Relaxed surfaces of Co2FeSi (Fm-3m)

Miller indices refer to the conventional cell with roughly a = 5.6 Å. A slab's termination, or an adsorbate's site, needn't be the most stable one. Unless it was free, the lattice is the bulk crystal's, which may come from another functional.

A (210) slab (12 Co, 6 Fe and 6 Si atoms, net moment 31.3 μB), relaxed in RPBE with the first 12 atoms held:
24
Lattice="5.6732 0 0 -2.8366 6.3429 0 0 0 21.1172" pbc="T T F"
Fe 2.837 0.016 5.853
Si 2.837 6.241 5.93
Co -1.386 4.472 6.562
Co 1.386 4.472 6.562
Fe 0 2.461 6.898
Si 2.837 2.583 7.098
Co 1.418 0.634 7.723
Co 4.255 0.634 7.723
Si 0 5.074 8.357
Fe 2.837 5.074 8.357
Co -1.418 3.171 8.991
Co 1.418 3.171 8.991
Fe 2.837 1.273 9.641
Si 0 1.29 9.663
Co -1.423 5.715 10.226
Co 1.423 5.715 10.226
Fe 0 3.768 10.917
Si 2.837 3.784 10.91
Co 1.441 1.882 11.476
Co 4.232 1.882 11.476
Si 2.837 0.016 12.149
Fe 2.837 6.334 12.179
Co -1.389 4.493 12.631
Co 1.389 4.493 12.631

A (210) slab (12 Co, 6 Fe and 6 Si atoms, net moment 31.3 μB), relaxed in RPBE with the first 12 atoms held:
24
Lattice="5.6732 0 0 -2.8366 6.3429 0 0 0 21.1172" pbc="T T F"
Co -1.389 4.5 5.986
Co 1.389 4.5 5.986
Fe 0 0.01 6.425
Si 2.837 0.037 6.454
Co 1.437 1.895 7.165
Co 4.236 1.895 7.165
Fe 0 3.806 7.723
Si 2.837 3.806 7.723
Co -1.418 5.709 8.357
Co 1.418 5.709 8.357
Si 0 1.269 8.991
Fe 2.837 1.269 8.991
Co -1.396 3.146 9.684
Co 1.396 3.146 9.684
Si 0 5.069 10.226
Fe 2.837 5.077 10.228
Co 1.437 0.657 10.881
Co 4.236 0.657 10.881
Si 2.837 2.597 11.551
Fe 0 2.462 11.755
Co -1.385 4.495 12.044
Co 1.385 4.495 12.044
Si 2.837 6.255 12.662
Fe 2.837 0.032 12.758

A (210) slab with H added as an adsorbate (12 Co, 6 Fe, 1 H and 6 Si atoms, net moment 31.1 μB), relaxed in RPBE with the first 12 atoms held:
25
Lattice="5.6732 0 0 -2.8366 6.3429 0 0 0 21.1172" pbc="T T F"
Fe 2.837 0.016 5.853
Si 2.837 6.241 5.93
Co -1.386 4.472 6.562
Co 1.386 4.472 6.562
Fe 0 2.461 6.898
Si 2.837 2.583 7.098
Co 1.418 0.634 7.723
Co 4.255 0.634 7.723
Si 0 5.074 8.357
Fe 2.837 5.074 8.357
Co -1.418 3.171 8.991
Co 1.418 3.171 8.991
Fe 2.837 1.273 9.636
Si 0 1.289 9.67
Co -1.428 5.718 10.227
Co 1.428 5.718 10.227
Fe 0 3.776 10.931
Si 2.837 3.779 10.887
Co 1.439 1.885 11.469
Co 4.234 1.885 11.469
Si 2.837 0.002 12.133
Fe 0 0.022 12.218
Co -1.414 4.49 12.649
Co 1.414 4.49 12.649
H 2.837 5.084 13.517

A (210) slab with H added as an adsorbate (12 Co, 6 Fe, 1 H and 6 Si atoms, net moment 30.7 μB), relaxed in RPBE with the first 12 atoms held:
25
Lattice="5.6732 0 0 -2.8366 6.3429 0 0 0 21.1172" pbc="T T F"
Co -1.389 4.5 5.986
Co 1.389 4.5 5.986
Fe 0 0.01 6.425
Si 2.837 0.037 6.454
Co 1.437 1.895 7.165
Co 4.236 1.895 7.165
Fe 0 3.806 7.723
Si 2.837 3.806 7.723
Co -1.418 5.709 8.357
Co 1.418 5.709 8.357
Si 0 1.269 8.991
Fe 2.837 1.269 8.991
Co -1.394 3.14 9.689
Co 1.394 3.14 9.689
Si 0 5.074 10.208
Fe 2.837 5.053 10.249
Co 1.429 0.651 10.863
Co 4.245 0.651 10.863
Si 2.837 2.604 11.55
Fe 0 2.426 11.793
Co -1.345 4.504 12.067
Co 1.345 4.504 12.067
Si 2.837 6.246 12.637
Fe 2.837 0.141 12.742
H 0 3.856 12.994

A (210) slab with N added as an adsorbate (12 Co, 6 Fe, 1 N and 6 Si atoms, net moment 30.9 μB), relaxed in RPBE with the first 12 atoms held:
25
Lattice="5.6732 0 0 -2.8366 6.3429 0 0 0 21.1172" pbc="T T F"
Fe 2.837 0.016 5.853
Si 2.837 6.241 5.93
Co -1.386 4.472 6.562
Co 1.386 4.472 6.562
Fe 0 2.461 6.898
Si 2.837 2.583 7.098
Co 1.418 0.634 7.723
Co 4.255 0.634 7.723
Si 0 5.074 8.357
Fe 2.837 5.074 8.357
Co -1.418 3.171 8.991
Co 1.418 3.171 8.991
Si 0 1.278 9.646
Fe 2.837 1.28 9.687
Co -1.439 5.738 10.274
Co 1.439 5.738 10.274
Fe 0 3.811 10.76
Si 2.837 3.764 10.89
Co 1.365 1.877 11.567
Co 4.308 1.877 11.567
Si 2.837 0.008 12.211
Fe 2.837 6.26 12.307
N 0 2.979 12.476
Co -1.351 4.379 12.591
Co 1.351 4.379 12.591

A (210) slab with N added as an adsorbate (12 Co, 6 Fe, 1 N and 6 Si atoms, net moment 30.2 μB), relaxed in RPBE with the first 12 atoms held:
25
Lattice="5.6732 0 0 -2.8366 6.3429 0 0 0 21.1172" pbc="T T F"
Fe 2.837 0.016 5.853
Si 2.837 6.241 5.93
Co -1.386 4.472 6.562
Co 1.386 4.472 6.562
Fe 0 2.461 6.898
Si 2.837 2.583 7.098
Co 1.418 0.634 7.723
Co 4.255 0.634 7.723
Si 0 5.074 8.357
Fe 2.837 5.074 8.357
Co -1.418 3.171 8.991
Co 1.418 3.171 8.991
Fe 2.837 1.263 9.629
Si 0 1.281 9.663
Co -1.444 5.707 10.264
Co 1.444 5.707 10.264
Fe 0 3.764 10.913
Si 2.837 3.756 10.858
Co 1.436 1.894 11.473
Co 4.237 1.894 11.473
Si 0 6.329 12.082
Fe 0 0.149 12.308
Co -1.491 4.526 12.668
Co 1.491 4.526 12.668
N 2.837 5.217 13.616
